Relaxed structures from a DFT study of a free-standing 0.43 nm thick (112) film of TaP (I41md); 4 atomic layers, unlike faces with the top one Ta-terminated

They can include metastable forms, forms that only their symmetry keeps from distorting, and reference structures, such as a clean host or a free molecule. Many lattices were held, and may come from another functional.

A film (4 P and 4 Ta atoms), relaxed in PBEsol:
8
Lattice="4.702 0 0 0 6.1641 0 0 0 17.5" pbc="T T F"
P 3.445 3.08 7.237
P 0.081 6.162 7.237
Ta 2.495 0.942 8.129
Ta 1.032 4.025 8.129
Ta 3.547 3.055 9.654
Ta 4.681 6.137 9.654
P 1.189 2.192 9.979
P 2.338 5.274 9.979

A film (4 P and 4 Ta atoms), relaxed in r2SCAN:
8
Lattice="4.702 0 0 0 6.1641 0 0 0 17.5" pbc="T T F"
P 0.11 0.004 7.228
P 3.416 3.086 7.228
Ta 2.509 0.944 8.122
Ta 1.017 4.026 8.122
Ta 3.535 3.046 9.655
Ta 4.694 6.128 9.655
P 1.175 2.193 9.994
P 2.351 5.275 9.994
